Relaxed surfaces of Bi3O4Cl2Tl (P4/mmm)

Miller indices refer to the conventional cell with roughly a = 3.9 Å, c = 12.6 Å. A slab's termination, or an adsorbate's site, needn't be the most stable one. Unless it was free, the lattice is the bulk crystal's, which may come from another functional.

A (001) slab (6 Bi, 4 Cl, 8 O and 2 Tl atoms), relaxed in r2SCAN+rVV10:
20
Lattice="5.5136 0 0 0 5.5136 0 0 0 27.1613" pbc="T T F"
Tl 2.757 0 7.643
Cl 0 0 9.062
Cl 2.757 2.757 9.062
Bi 2.757 0 11.045
Bi 0 2.757 10.964
O 1.376 1.38 12.092
O 4.137 1.38 12.092
O 1.376 4.133 12.092
O 4.137 4.133 12.092
Bi 0 0 13.581
Bi 2.757 2.757 13.581
O 1.38 1.376 15.07
O 4.133 1.376 15.07
O 1.38 4.137 15.07
O 4.133 4.137 15.07
Bi 0 2.757 16.116
Bi 2.757 0 16.198
Cl 0 0 18.099
Cl 2.757 2.757 18.099
Tl 0 2.757 19.519

A (102) slab (24 Bi, 16 Cl, 32 O and 8 Tl atoms), relaxed in r2SCAN+rVV10 with the first 26 atoms held:
80
Lattice="7.7975 0 0 0 14.9038 0 0 0 27.7503" pbc="T T F"
Bi 1.949 12 11.9
Bi 5.848 12 11.9
Bi 0 8.785 12.214
Bi 3.899 8.785 12.214
Bi 1.949 5.57 12.528
Bi 5.848 5.57 12.528
O 1.949 10.054 12.993
O 5.848 10.054 12.993
O 0 6.496 13.096
O 3.899 6.496 13.096
Cl 0 2.911 13.183
Cl 3.899 2.911 13.183
Tl 1.949 0.313 13.875
Tl 5.848 0.313 13.875
Cl 0 12.618 14.567
Cl 3.899 12.618 14.567
O 0 9.034 14.654
O 3.899 9.034 14.654
O 1.949 5.476 14.757
O 5.848 5.476 14.757
Bi 1.949 9.96 15.223
Bi 5.848 9.96 15.223
Bi 0 6.745 15.536
Bi 3.899 6.745 15.536
Bi 1.949 3.53 15.85
Bi 5.848 3.53 15.85
Tl 1.949 3.968 7.518
O 3.909 13.245 7.902
O 7.787 13.245 7.902
Cl 0.101 1.823 8.128
Cl 3.798 1.823 8.128
O 1.949 9.657 8.452
O 5.848 9.652 8.457
Bi 1.949 14.004 8.61
Bi 5.848 14.009 8.618
Bi 0 10.797 8.901
Bi 3.899 10.797 8.901
Bi 1.949 7.675 9.241
Bi 5.848 7.667 9.236
O 1.949 12.201 9.713
O 5.848 12.213 9.713
O -0.001 8.546 9.8
O 3.899 8.546 9.8
Cl 0.064 5.034 9.931
Cl 3.835 5.034 9.931
Tl 5.848 2.589 10.234
Tl 1.949 2.288 10.691
O 3.9 11.055 11.199
O 7.796 11.055 11.199
Cl 0.006 14.581 11.248
Cl 3.893 14.581 11.248
O 1.949 7.543 11.441
O 5.848 7.532 11.434
O 1.949 7.998 16.316
O 5.848 7.987 16.309
Cl 3.905 0.948 16.502
Cl 7.791 0.948 16.502
O 0.002 4.475 16.551
O 3.897 4.475 16.551
Tl 5.848 13.242 17.059
Tl 1.949 12.94 17.517
Cl 3.962 10.495 17.819
Cl 7.734 10.495 17.819
O 1.949 3.316 18.037
O 5.848 3.328 18.038
O 0.001 6.983 17.95
O 3.898 6.983 17.95
Bi 1.949 7.862 18.514
Bi 5.848 7.854 18.509
Bi 0 4.733 18.849
Bi 3.899 4.733 18.849
Bi 1.949 1.52 19.133
Bi 5.848 1.526 19.141
O 1.949 5.878 19.294
O 5.848 5.872 19.298
Cl 3.999 13.706 19.623
Cl 7.697 13.706 19.623
O 0.01 2.284 19.849
O 3.888 2.284 19.849
Tl 5.848 11.561 20.232

A (212) slab (42 Bi, 28 Cl, 56 O and 14 Tl atoms), relaxed in r2SCAN+rVV10 with the first 54 atoms held:
140
Lattice="13.2862 0 0 -2.2881 17.2849 0 0 0 26.2294" pbc="T T F"
O 2.568 0.34 11.039
O 12.435 2.525 10.987
O 1.423 8.982 11.039
O 11.291 11.168 10.987
Cl 5.445 2.48 11.083
Cl 4.301 11.122 11.083
Tl 7.787 0.151 11.433
Tl 6.643 8.794 11.433
Cl 8.986 6.466 11.784
O 11.863 8.605 11.828
Cl 7.842 15.108 11.784
O 10.719 17.248 11.828
O 1.996 6.42 11.88
O 0.851 15.062 11.88
Bi 11.396 4.147 12.115
Bi 10.252 12.789 12.115
Bi 1.144 1.91 12.274
Bi 0 10.553 12.274
Bi 3.034 8.316 12.433
Bi 1.89 16.959 12.433
O 2.568 3.857 12.72
O 12.435 6.043 12.668
O 1.423 12.5 12.72
O 11.291 14.685 12.668
Cl 5.445 5.997 12.764
Cl 4.301 14.639 12.764
Tl 7.787 3.669 13.115
Tl 6.643 12.311 13.115
Cl 10.13 1.341 13.465
O -0.279 3.481 13.509
Cl 8.986 9.983 13.465
O -1.423 12.123 13.509
O 3.14 1.295 13.561
O 1.996 9.937 13.561
Bi 11.396 7.664 13.797
Bi 10.252 16.307 13.797
Bi 1.144 5.428 13.955
Bi 0 14.07 13.955
Bi 4.178 3.191 14.114
Bi 3.034 11.834 14.114
O 0.293 0.918 14.35
O -0.851 9.561 14.35
Cl 6.589 0.872 14.446
O 2.568 7.375 14.402
Cl 5.445 9.515 14.446
O 1.423 16.017 14.402
Tl 7.787 7.187 14.796
Tl 6.643 15.829 14.796
Cl 10.13 4.858 15.146
Cl 8.986 13.501 15.146
O 3.14 4.813 15.243
O -0.279 6.998 15.19
O 1.996 13.455 15.243
O -1.423 15.641 15.19
O 11.338 14.389 7.327
Bi 0.033 0.185 7.406
Bi 1.356 6.102 7.371
O -0.75 5.763 7.474
Bi 0.137 14.723 7.473
O 1.311 1.847 7.821
Cl 2.731 12.795 7.804
Cl 4.258 3.807 7.929
O 1.548 7.972 8
O -0.367 16.66 8.212
Tl 6.964 1.595 8.321
Tl 5.709 10.228 8.39
Bi 10.729 5.85 8.497
O 12.082 1.457 8.588
Cl 7.872 8.039 8.573
O 10.301 10.432 8.554
Bi 9.642 14.299 8.562
Cl 6.845 16.592 8.555
Bi -1.232 11.528 8.942
O -0.281 9.665 8.987
Bi 3.043 1.4 9.059
Bi 0.01 3.371 9.053
Bi 1.781 9.816 9.087
O 10.16 16.281 9.103
O 1.437 5.352 9.334
O 11.13 7.643 9.374
O 0.292 14.214 9.434
Cl 3.129 16.414 9.411
Cl 4.418 7.595 9.593
Tl 5.381 14.129 9.659
Tl 6.658 5.411 9.779
Cl 9.1 2.879 10.047
O 11.813 5.047 10.136
O 1.895 2.897 10.205
Bi 9.982 9.286 10.231
Cl 7.712 11.765 10.161
O 10.769 13.688 10.167
O 0.791 11.667 10.276
Bi 11.355 0.575 10.418
Bi -0.215 7.241 10.617
Bi 1.94 13.368 10.692
Bi -1.03 15.65 10.721
Bi 3.047 4.899 10.762
Bi 2.174 0.33 15.509
Bi 12.49 2.612 15.537
Bi 11.384 11.081 15.467
Bi 1.359 8.74 15.612
Bi 3.076 15.405 15.811
O 0.353 4.313 15.954
Bi 4.448 6.694 15.998
O -0.751 13.083 16.025
O 3.661 2.292 16.063
Cl 6.719 4.215 16.068
O 2.617 10.934 16.093
Cl 5.33 13.101 16.183
Tl 7.773 10.57 16.451
Tl 9.049 1.852 16.571
Cl 10.012 8.385 16.636
O 0.852 1.767 16.796
Cl 9.013 16.851 16.818
O 3.3 8.337 16.856
O -0.293 10.628 16.895
Bi -0.637 6.165 17.143
O 1.982 16.984 17.127
O 1.425 6.315 17.242
Bi 1.134 12.609 17.176
Bi -1.899 14.581 17.171
Bi 2.376 4.452 17.288
O 2.349 14.523 17.642
Bi 4.788 1.681 17.668
O 4.129 5.548 17.675
Cl 6.558 7.942 17.656
Bi 3.701 10.13 17.733
Cl 5.298 16.673 17.674
Tl 8.721 5.753 17.839
Tl 7.466 14.385 17.909
O -0.777 16.605 18.017
O -0.404 8.009 18.23
Cl 10.172 12.173 18.3
Cl 11.699 3.186 18.425
O -0.167 14.134 18.409
Bi 1.007 1.257 18.756
O 1.894 10.218 18.755
Bi 1.112 15.795 18.824
O 3.093 1.592 18.902
Bi -0.212 9.879 18.858

A (103) slab (12 Bi, 8 Cl, 16 O and 4 Tl atoms), relaxed in r2SCAN+rVV10 with the first 18 atoms held:
40
Lattice="3.8987 0 0 0 17.2663 0 0 0 25.0812" pbc="T T F"
O 0 9.118 10.681
Bi 1.949 3.487 10.796
Cl 0 0.752 10.927
Bi 0 6.702 11.107
Tl 1.949 15.335 11.107
Cl 0 12.653 11.286
Bi 1.949 9.918 11.418
O 0 4.286 11.532
O 1.949 7.798 12.115
O 1.949 2.966 12.966
O 0 6.477 13.549
Bi 1.949 0.846 13.664
Cl 0 15.377 13.795
Bi 0 4.061 13.975
Tl 1.949 12.694 13.975
Cl 0 10.012 14.154
Bi 1.949 7.277 14.285
O 0 1.645 14.4
O 1.949 8.255 7.587
O 0 11.883 7.737
Bi 1.949 6.133 7.974
Cl 0 3.372 8.229
Bi 0 9.255 8.273
Tl 1.949 0.622 8.353
Bi 1.949 12.493 8.576
Cl 0 15.372 8.586
O 0 6.92 8.681
O 1.949 10.52 9.32
O 1.949 5.626 10.094
O 1.949 5.137 14.987
O 1.949 0.244 15.761
O 0 3.844 16.4
Cl 0 12.658 16.495
Bi 1.949 15.537 16.505
Tl 1.949 10.142 16.729
Bi 0 1.509 16.809
Cl 0 7.392 16.852
Bi 1.949 4.631 17.107
O 0 16.147 17.344
O 1.949 2.509 17.495

A (217) slab (27 Bi, 18 Cl, 36 O and 9 Tl atoms), relaxed in r2SCAN+rVV10 with the first 32 atoms held:
90
Lattice="8.7178 0 0 1.7436 17.6149 0 0 0 25.7227" pbc="T T F"
Cl 8.718 2.797 10.949
Cl 8.718 15.324 11.002
O 5.231 11.342 11.201
O 6.102 7.383 11.379
Bi 7.846 5.995 11.503
Tl 6.102 0.857 11.604
Bi 6.974 9.665 11.604
Bi 6.102 13.334 11.705
O 7.846 11.946 11.83
O 8.718 7.987 12.007
Cl 5.231 4.005 12.207
Cl 5.231 16.533 12.259
O 1.744 12.55 12.458
O 2.615 8.591 12.636
Bi 4.359 7.203 12.76
Tl 2.615 2.065 12.861
Bi 3.487 10.873 12.861
Bi 2.615 14.542 12.962
O 4.359 13.154 13.087
O 5.231 9.195 13.264
Cl 8.718 0.126 13.516
Cl 1.744 5.213 13.464
O 6.974 13.758 13.715
O 7.846 9.799 13.893
Bi 0.872 8.411 14.017
Tl 7.846 3.273 14.119
Bi 8.718 12.081 14.119
Bi 7.846 15.75 14.22
O 9.59 14.362 14.344
O 1.744 10.403 14.522
Cl 6.974 6.421 14.721
Cl 5.231 1.334 14.773
Cl 1.767 11.704 7.405
O 7.482 3.542 7.655
O 7.015 7.641 7.659
Tl 9.682 14.394 7.664
Bi 8.625 6.211 7.941
Bi 7.931 9.632 7.95
Bi 0.457 2.505 8.19
O 9.514 8.187 8.181
O 1.571 4.198 8.297
Cl 7.081 13.08 8.517
Cl 6.993 0.376 8.718
O 4.329 4.86 8.746
O 3.646 8.968 8.985
Bi 5.235 7.419 9.117
Bi 5.965 3.664 9.206
Bi 4.327 10.963 9.207
Tl 6.274 16.038 9.177
O 6.165 9.51 9.312
O 7.022 5.509 9.514
Cl 3.355 1.562 9.748
Cl 3.448 14.252 9.704
O 8.744 10.173 9.92
O 0.799 6.148 10.007
Bi 2.661 4.762 10.141
Bi 1.809 8.514 10.237
Bi 9.573 12.157 10.429
Tl 2.618 17.071 10.431
O 2.598 10.817 10.572
O 3.489 6.719 10.752
O 3.485 15.027 14.97
O 4.376 10.928 15.151
Tl 4.356 4.674 15.292
Bi 6.119 9.588 15.294
Bi 5.166 13.231 15.486
Bi 4.314 16.983 15.582
O 6.175 15.597 15.716
O 6.948 11.572 15.803
Cl 1.876 2.569 15.975
Cl 3.527 7.493 16.019
O 8.67 16.236 16.209
O 9.527 12.235 16.411
Bi 7.984 0.467 16.516
Tl 0.7 5.708 16.546
Bi 2.647 10.782 16.515
Bi 1.739 14.326 16.606
O 3.329 12.777 16.738
Cl 6.956 3.754 17.005
O 2.645 16.885 16.977
Cl 8.611 8.666 17.206
O 5.403 17.547 17.426
Bi 4.774 1.625 17.532
O 6.178 13.558 17.542
Bi 7.761 12.113 17.773
Bi 7.067 15.534 17.781
O 6.466 0.588 18.068
Tl 6.01 7.352 18.059
O 8.677 14.105 18.064
Cl 5.208 10.041 18.317

A (101) slab (9 Bi, 6 Cl, 12 O and 3 Tl atoms), relaxed in r2SCAN+rVV10 with the first 12 atoms held:
30
Lattice="3.8987 0 0 0 13.2862 0 0 0 27.153" pbc="T T F"
O 0 9.003 11.276
O 0 11.85 12.15
Cl 0 5.554 12.256
Bi 1.949 12.889 12.469
O 1.949 8.431 13.14
Tl 1.949 3.211 13.576
Bi 0 9.854 13.576
O 1.949 11.278 14.013
Bi 1.949 6.82 14.684
Cl 0 0.868 14.897
O 0 7.859 15.003
O 0 10.706 15.877
O 0 9.836 7.304
Bi 1.949 8.83 7.409
Cl 0 6.595 8.669
O 1.949 9.387 9.408
Tl 1.949 4.168 10.016
Bi 0 10.983 9.985
O 1.949 12.036 10.492
Bi 1.949 7.871 10.995
Cl 0 2.05 11.211
Cl 0 4.372 15.942
Bi 1.949 11.837 16.158
O 1.949 7.672 16.661
Tl 1.949 2.254 17.137
Bi 0 8.725 17.168
O 1.949 10.322 17.745
Cl 0 13.113 18.484
Bi 1.949 10.878 19.744
O 0 9.872 19.849

A (215) slab (24 Bi, 16 Cl, 32 O and 8 Tl atoms), relaxed in r2SCAN+rVV10 with the first 28 atoms held:
80
Lattice="8.7178 0 0 0 15.4053 0 0 0 25.92" pbc="T T F"
O 1.744 3.212 10.928
Cl 1.744 10.616 11.133
O 0.872 7.148 11.399
Bi 6.102 2.316 11.543
Bi 7.846 8.537 11.502
O 4.359 3.706 11.646
Cl 3.487 0.238 11.912
O 3.487 7.641 12.117
Bi 5.231 5.92 12.241
Tl 0.872 13.623 12.241
O 6.974 4.199 12.365
Cl 6.974 11.602 12.571
O 6.102 8.134 12.836
Bi 4.359 9.524 12.94
Bi 2.615 3.303 12.98
O 0.872 4.692 13.084
Cl 0 1.224 13.349
O 0 8.628 13.555
Bi 1.744 6.907 13.679
Tl 6.102 14.609 13.679
O 3.487 5.186 13.803
Cl 3.487 12.589 14.008
O 2.615 9.121 14.274
Bi 7.846 4.29 14.418
Bi 0.872 10.51 14.377
O 6.102 5.679 14.521
Cl 5.231 2.211 14.787
O 5.231 9.614 14.992
O 5.717 0.554 7.33
Bi 7.398 14.817 7.649
Cl 5.117 12.697 7.839
O 5.261 4.562 8.002
O 8.54 1.042 8.076
Bi 6.865 3.093 8.051
Tl 2.637 10.895 8.171
Cl 0.065 8.698 8.373
O 2.576 1.662 8.643
O 7.76 5.004 8.607
Bi 6.186 6.461 8.623
Bi 4.215 0.385 8.892
Tl 7.636 11.278 9.218
Cl 1.597 13.637 9.177
Bi 3.479 4.087 9.415
O 5.281 2.157 9.503
O 1.885 5.632 9.478
Cl 5.148 9.64 9.75
Bi 0.904 1.332 9.983
O 4.41 6.126 9.958
O 7.773 2.7 10.082
Bi 2.586 7.539 10.077
Cl 6.943 14.59 10.317
Bi 0.067 4.984 10.698
O 6.994 6.682 10.657
Tl 4.391 12.549 10.864
Tl 2.583 0.278 15.056
Bi 6.907 7.843 15.222
O 8.698 6.145 15.263
Cl 0.032 13.642 15.603
Bi 4.388 5.288 15.843
O 7.919 10.127 15.838
Bi 6.071 11.494 15.937
O 2.564 6.701 15.962
Cl 1.826 3.186 16.17
O 5.089 7.195 16.442
O 1.693 10.669 16.417
Bi 3.496 8.739 16.505
Tl 8.056 1.549 16.702
Cl 5.378 14.595 16.743
Bi 2.759 12.442 17.028
Bi 0.789 6.366 17.297
O 7.932 7.823 17.313
O 4.398 11.165 17.277
Cl 6.909 4.129 17.547
Tl 4.337 1.932 17.749
O 7.152 11.785 17.844
O 1.713 8.265 17.918
Bi 0.109 9.734 17.869
Cl 1.857 0.13 18.081
Bi 8.294 13.416 18.271
O 1.258 12.272 18.59

A (217) slab (27 Bi, 18 Cl, 36 O and 9 Tl atoms), relaxed in r2SCAN+rVV10 with the first 32 atoms held:
90
Lattice="8.7178 0 0 1.7436 17.6149 0 0 0 25.827" pbc="T T F"
Cl 6.974 0.38 11.002
Cl 6.974 12.908 11.054
O 3.487 8.926 11.253
O 4.359 4.967 11.431
Bi 6.102 3.579 11.555
Bi 5.231 7.248 11.656
Tl 6.102 16.056 11.656
Bi 4.359 10.918 11.757
O 6.102 9.53 11.882
O 6.974 5.571 12.059
Cl 3.487 1.589 12.259
Cl 3.487 14.116 12.311
O 8.718 10.134 12.51
O 0.872 6.175 12.688
Bi 2.615 4.787 12.812
Bi 1.744 8.457 12.914
Tl 2.615 17.264 12.914
Bi 9.59 12.126 13.015
O 2.615 10.738 13.139
O 3.487 6.779 13.317
Cl 8.718 2.797 13.516
Cl 8.718 15.324 13.568
O 5.231 11.342 13.768
O 6.102 7.383 13.945
Bi 7.846 5.995 14.07
Tl 6.102 0.857 14.171
Bi 6.974 9.665 14.171
Bi 6.102 13.334 14.272
O 7.846 11.946 14.396
O 8.718 7.987 14.574
Cl 5.231 4.005 14.773
Cl 5.231 16.533 14.825
Cl 1.595 14.524 7.506
O 5.745 1.136 7.706
O 5.263 5.22 7.737
Bi 6.887 3.768 8.007
Bi 6.143 7.177 8.009
Tl 7.958 12.836 8.037
Bi 7.442 0.063 8.215
O 7.77 5.773 8.227
O 8.549 1.782 8.346
Cl 5.245 10.499 8.646
O 2.599 2.465 8.806
Cl 6.918 15.598 8.756
Tl 4.128 13.614 8.947
O 1.903 6.553 9.04
Bi 3.452 4.947 9.195
Bi 4.231 1.236 9.251
Bi 2.64 8.539 9.289
O 4.411 7.107 9.371
O 5.275 3.096 9.567
O 7.014 7.77 9.942
Cl 1.684 11.73 9.858
Cl 3.395 16.824 9.858
O 7.77 3.735 10.059
Bi 0.914 2.327 10.183
Bi 8.778 6.105 10.289
Bi 7.805 9.777 10.503
Tl 9.72 14.783 10.508
O 0.841 8.416 10.6
O 1.749 4.307 10.794
O 1.738 12.606 15.033
O 2.646 8.497 15.227
Tl 2.485 2.13 15.319
Bi 4.4 7.136 15.324
Bi 3.427 10.808 15.538
Bi 2.574 14.586 15.644
O 4.435 13.178 15.768
O 5.191 9.143 15.885
Cl 0.092 0.089 15.969
Cl 1.803 5.183 15.969
O 6.93 13.817 16.26
Bi 0.847 8.374 16.538
O 7.794 9.806 16.456
Bi 8.752 11.966 16.632
Bi 7.974 15.677 16.576
O 1.584 10.36 16.787
Tl 8.077 3.299 16.88
O 9.606 14.448 17.021
Cl 5.287 1.315 17.071
Cl 6.96 6.414 17.181
O 3.656 15.131 17.481
O 4.435 11.14 17.6
Bi 4.763 16.85 17.612
Tl 4.247 4.077 17.79
Bi 6.062 9.736 17.818
Bi 5.318 13.145 17.82
O 6.942 11.693 18.09
O 6.46 15.777 18.121
Cl 1.892 2.389 18.321

A (114) slab (15 Bi, 10 Cl, 20 O and 5 Tl atoms), relaxed in r2SCAN+rVV10:
50
Lattice="5.5136 0 0 0 16.8204 0 0 0 25.2153" pbc="T T F"
Cl 0 3.27 7.536
Tl 2.757 4.367 8.296
O 1.391 15.316 8.358
O 4.122 15.316 8.358
Bi 0 16.807 8.409
Bi 0 12.987 8.493
O 1.286 11.154 8.618
O 4.228 11.154 8.618
Bi 0 9.445 8.855
Cl 2.757 1.55 9.425
Cl 0 6.147 9.839
Bi 2.757 15.105 10
Bi 2.757 11.254 10.304
O 1.321 13.363 10.252
O 4.192 13.363 10.252
Tl 0 3.213 10.517
O 1.391 9.271 10.569
O 4.123 9.271 10.569
Bi 2.757 7.525 11.013
Cl 0 16.708 11.147
Cl 2.757 4.397 11.856
Bi 0 13.286 12.135
O 1.364 11.637 12.505
O 4.15 11.637 12.505
Tl 2.757 1.181 12.608
Bi 0 9.591 12.608
O 1.364 7.545 12.711
O 4.15 7.545 12.711
Bi 0 5.896 13.08
Cl 2.757 14.785 13.359
Cl 0 2.474 14.068
Bi 2.757 11.657 14.202
O 1.391 9.911 14.646
O 4.123 9.911 14.646
Tl 0 15.969 14.698
Bi 2.757 7.928 14.911
O 1.321 5.819 14.963
O 4.192 5.819 14.963
Bi 2.757 4.077 15.215
Cl 0 13.035 15.376
Cl 2.757 0.812 15.79
Bi 0 9.737 16.361
O 1.286 8.028 16.598
O 4.228 8.028 16.598
Bi 0 6.195 16.723
Bi 0 2.375 16.806
O 1.391 3.866 16.857
O 4.122 3.866 16.857
Tl 2.757 14.815 16.919
Cl 0 15.912 17.68

A (114) slab (24 Bi, 16 Cl, 32 O and 8 Tl atoms), relaxed in r2SCAN+rVV10:
80
Lattice="5.5136 0 0 0 16.8204 0 0 0 31.4605" pbc="T T F"
Cl 0 3.202 7.449
Tl 2.757 4.297 8.228
O 1.393 15.312 8.411
O 4.121 15.312 8.411
Bi 0 13.005 8.513
Bi 0 16.804 8.47
O 1.286 11.172 8.603
O 4.227 11.172 8.603
Bi 0 9.442 8.789
Cl 2.757 1.514 9.466
Cl 0 6.149 9.75
Bi 2.757 15.092 10.054
Bi 2.757 11.215 10.272
O 1.319 13.348 10.287
O 4.195 13.348 10.287
Tl 0 3.202 10.484
O 1.407 9.228 10.467
O 4.107 9.228 10.467
Bi 2.757 7.508 10.917
Cl 0 16.684 11.21
Cl 2.757 4.358 11.8
Bi 0 13.268 12.152
O 1.353 11.609 12.52
O 4.161 11.609 12.52
Tl 2.757 1.271 12.635
Bi 0 9.598 12.6
O 1.387 7.527 12.672
O 4.127 7.527 12.672
Bi 0 5.806 13.015
Cl 2.757 14.769 13.463
Cl 0 2.543 13.899
Bi 2.757 11.535 14.215
O 1.365 9.784 14.542
O 4.149 9.784 14.542
Bi 2.757 7.748 14.649
Tl 0 16.191 14.748
O 1.384 5.735 14.77
O 4.129 5.735 14.77
Bi 2.757 4.034 15.136
Cl 0 13.04 15.496
Cl 2.757 0.72 15.964
Bi 0 9.726 16.324
O 1.372 8.025 16.691
O 4.141 8.025 16.691
Tl 2.757 14.39 16.713
Bi 0 6.012 16.812
O 1.392 3.976 16.918
O 4.121 3.976 16.918
Bi 0 2.225 17.246
Cl 2.757 11.216 17.561
Cl 0 15.811 17.997
Bi 2.757 7.954 18.446
O 1.37 6.233 18.788
O 4.144 6.233 18.788
Tl 0 12.489 18.825
O 1.404 2.151 18.94
O 4.11 2.151 18.94
Bi 2.757 4.162 18.861
Bi 2.757 0.492 19.309
Cl 0 9.402 19.66
Cl 2.757 13.896 20.251
Bi 0 6.252 20.544
O 1.35 4.532 20.993
O 4.164 4.532 20.993
Tl 2.757 10.558 20.977
O 1.438 0.411 21.174
O 4.076 0.411 21.174
Bi 0 2.545 21.189
Bi 0 15.489 21.406
Cl 2.757 7.611 21.711
Cl 0 12.246 21.994
Bi 2.757 4.318 22.671
Bi 2.757 0.755 22.947
O 1.471 2.588 22.858
O 4.043 2.588 22.858
Bi 2.757 13.776 22.99
O 1.364 15.268 23.049
O 4.15 15.268 23.049
Tl 0 9.463 23.233
Cl 2.757 10.558 24.011

A (311) slab (27 Bi, 18 Cl, 36 O and 9 Tl atoms), relaxed in r2SCAN+rVV10 with the first 36 atoms held:
90
Lattice="12.3289 0 0 -3.6987 12.761 0 0 0 25.3602" pbc="T T F"
Cl 2.466 8.879 10.732
O 4.315 2.137 10.767
O 10.48 2.137 10.767
Tl 8.63 7.036 10.911
Cl 2.466 5.192 11.09
O 0.616 11.934 11.055
O 6.781 11.934 11.055
Bi 8.63 3.278 11.276
Bi 2.466 0.715 11.525
Bi 4.932 10.912 11.774
O 0.616 2.256 11.995
O 6.781 2.256 11.995
Cl -1.233 8.998 11.96
Tl 4.932 7.155 12.138
Cl -1.233 5.311 12.317
O -3.082 12.053 12.282
O 3.082 12.053 12.282
Bi 4.932 3.398 12.503
Bi 11.096 0.834 12.752
Bi 1.233 11.031 13.001
O 3.082 2.375 13.222
O 9.247 2.375 13.222
Cl 7.397 9.117 13.187
Tl 1.233 7.274 13.366
Cl 7.397 5.43 13.545
O -0.616 12.172 13.509
O 5.548 12.172 13.509
Bi 1.233 3.517 13.73
Bi 7.397 0.953 13.979
Bi -2.466 11.15 14.228
O -0.616 2.495 14.449
O 5.548 2.495 14.449
Cl 3.699 9.236 14.414
Tl 9.863 7.393 14.593
O 1.849 12.291 14.737
O 8.014 12.291 14.737
O 7.895 0.228 7.188
O -0.614 11.49 7.499
Bi 7.476 2.234 7.597
Tl 7.656 6.905 7.575
Cl 1.42 4.802 7.71
Bi -2.3 12.716 7.867
Bi 3.773 11.108 7.968
O 5.511 1.857 8.11
Cl 9.834 8.562 8.444
Cl 9.852 4.809 8.708
O 8.065 11.535 8.678
O 1.931 11.58 8.683
Tl 3.508 6.766 8.766
O 2.591 1.408 8.949
Bi 3.885 2.985 8.851
Bi 10.329 0.327 9.174
O -0.05 1.329 9.168
Bi 0.025 10.606 9.23
Cl 6.127 8.736 9.48
O 8.034 1.977 9.565
Tl -0.214 6.773 9.584
Cl 6.162 5.046 9.703
O -1.877 11.729 9.824
O 4.431 11.815 9.826
Bi -0.084 3.158 10.14
Bi 6.114 0.479 10.333
Bi 8.692 10.666 10.55
Cl 3.642 5.568 14.664
Bi 9.811 3.792 15.019
Bi 3.758 1.204 15.208
Bi 6.253 11.231 15.424
Cl 0.089 9.412 15.603
O 1.755 2.599 15.652
O 8.047 2.68 15.677
Cl 0.128 5.606 15.778
O -1.859 12.431 15.935
Tl 6.389 7.642 16.088
Bi 11.879 1.315 16.329
Bi 6.169 3.836 16.29
O 9.963 0.279 16.431
O 7.307 0.228 16.507
Bi 2.282 11.426 16.645
Tl 2.494 7.638 16.721
Cl 8.446 9.778 16.712
O 4.215 2.889 16.809
O 10.427 2.861 16.838
Cl 8.617 5.806 16.903
O 0.658 12.583 17.377
Bi 2.365 3.328 17.525
Bi 8.464 1.68 17.638
Cl 4.693 9.694 17.79
Bi -1.302 12.188 17.911
O 6.759 2.894 17.994
O 1.968 1.435 18.29

A (216) slab (24 Bi, 16 Cl, 32 O and 8 Tl atoms), relaxed in r2SCAN+rVV10 with the first 31 atoms held:
80
Lattice="8.7178 0 0 -3.4871 16.4549 0 0 0 24.9529" pbc="T T F"
Cl -1.744 15.2 10.489
O 5.231 2.73 10.595
O 4.359 6.692 10.72
Bi 2.615 8.085 10.702
Tl 4.359 13.216 10.994
Bi 0.872 1.891 11.286
O 7.846 3.285 11.268
O 6.974 7.246 11.393
Cl 1.744 11.232 11.498
Bi 0 5.542 11.667
Cl 3.487 16.308 11.835
O 1.744 3.839 11.94
Bi -0.872 9.193 12.048
O 0.872 7.8 12.066
Tl 0.872 14.324 12.34
Bi 6.102 3 12.631
O 4.359 4.393 12.613
O 3.487 8.355 12.739
Cl -1.744 12.34 12.844
Bi 5.231 6.651 13.012
Cl 3.487 0.962 13.181
O 6.974 4.947 13.286
O 6.102 8.909 13.412
Bi 4.359 10.302 13.394
Tl -2.615 15.433 13.685
Bi 2.615 4.108 13.977
O 0.872 5.502 13.959
O 0 9.463 14.085
Cl 3.487 13.449 14.19
Bi 1.744 7.759 14.358
Cl 0 2.07 14.527
O -2.974 16.198 7.27
O 0.035 3.833 7.571
Bi 1.638 2.376 7.746
Cl 3.554 7.953 7.714
Bi -1.291 15.106 7.73
O 3.311 0.341 7.96
Bi 0.958 5.791 8.026
O 2.534 4.326 8.125
Cl 5.249 13.001 8.143
Tl 2.932 10.764 8.256
O 6.071 0.985 8.445
Bi 4.219 16.198 8.812
O 5.376 5.04 8.923
Cl 0.053 9.046 8.899
Bi 6.97 3.501 8.997
O 0.045 1.558 9.273
Cl 1.592 14.13 9.288
O -0.817 5.555 9.38
Bi 6.063 7.007 9.351
Tl -0.84 11.773 9.562
Bi 4.403 0.774 9.814
O 2.53 2.156 9.804
O 1.76 6.156 10.041
Bi 3.561 4.488 10.192
Cl 5.22 10.169 10.327
O 3.471 6.017 14.662
Tl 6.025 0.178 14.818
Bi 0.828 11.408 14.828
O 2.672 10.037 14.877
Bi -0.833 5.257 15.296
O 6.043 6.643 15.316
O 5.165 10.642 15.431
Cl 0.144 14.581 15.541
O -0.136 7.197 15.693
Bi -1.72 8.722 15.661
Cl 5.285 2.979 15.942
Bi -2.48 12.448 15.853
O -0.846 11.21 16.212
Tl 2.682 1.222 16.267
O 2.719 7.881 16.522
Bi 4.283 6.436 16.666
O 1.909 11.844 16.718
Cl 5.205 15.76 16.656
Bi 3.591 9.816 16.942
Bi 3.012 13.527 16.955
Cl 1.626 3.975 17.139
O 5.206 8.367 17.14
Tl 7.959 2.215 17.422
O 4.724 12.486 17.415
